Computed properties of SrCaOTe (P63mc)

This crystal was derived from SrZnOTe (P63mc; itself a constructed crystal) by replacing Zn by Ca.

The DFT code relaxed the cell in r2SCAN, with the DFT code's soft PAW datasets, plane waves to 500 eV, Gaussian smearing of 0.02 eV. A copy was also relaxed with the hybrid HSE06, PBEsol and the machine-learned potential SevenNet-l3i5.

Computing times, on virtual CPUs of a shared AMD EPYC server
Method | k-points | One run
r2SCAN | 7×7×2 | 46 s on 1 CPU
PBEsol | 7×7×2 | 28 s on 1 CPU
r2SCAN+D3(BJ)-ATM | 7×7×2 | 18 s on 1 CPU
HSE06 | 5×5×2 | 50 s on 2 CPUs
HISS | 5×5×2 | 51 s on 2 CPUs
SevenNet-l3i5 | n/a | under 1 s on 1 CPU
One run is the wall time to compute the 8-atom cell from scratch, at fixed geometry with those k-points, plus any analysis of its bands, orbitals and charges, which differs between methods. Semilocal runs correct the energies, forces and stresses of HSE06 and HISS for a coarse k-mesh, and a single run's time leaves them out.

Spin-orbit coupling is left out of the properties listed below, though the crystal holds Te. The HSE06 k-mesh is coarse, which can put its gap about 0.05 eV off.

Property | r2SCAN | HSE06 | PBEsol | SevenNet-l3i5
Band gap (eV) | 1.97 | 2.28 | 1.39 | n/a
Formation energy (eV/atom) | −2.253 | −2.117 | −2.047 | −2.038
Volume per atom (Å³) | 28.17 | 28.14 | 27.15 | 28.86
Mean static permittivity | 10.9 | n/a | 11.4 | n/a
Bulk modulus (GPa) | n/a | 42 | 43 | 41
Harmonic-mean electron mass (m_e) | 0.378 | 0.361 | 0.335 | n/a
Harmonic-mean hole mass (m_e) | 0.75 | 0.67 | 0.68 | n/a
Long-wavelength refractive index | 2.08 | n/a | 2.21 | n/a
Shear modulus (GPa) | n/a | 18 | 18 | 15
Debye temperature from elasticity (K) | n/a | 232 | 233 | 211

In r2SCAN the gap is direct; the valence edge is mainly Te p.

At 0 K, r2SCAN finds no imaginary vibration at the zone centre.

The crystal is hexagonal (P63mc). Its primitive cell in fractional coordinates:
a, b, c = 4.334, 4.334, 13.858 Å; α, β, γ = 90°, 90°, 120°
O 0 0 0.0425
O 0 0 0.5425
Ca 0 0 0.1955
Ca 0 0 0.6955
Sr 0.3333 0.6667 0.9812
Sr 0.6667 0.3333 0.4812
Te 0.3333 0.6667 0.313
Te 0.6667 0.3333 0.813

Sr has 3 O at 2.64 and 3 Te at 3.42 Å; Ca has 1 O at 2.12 and 3 Te at 2.99 Å.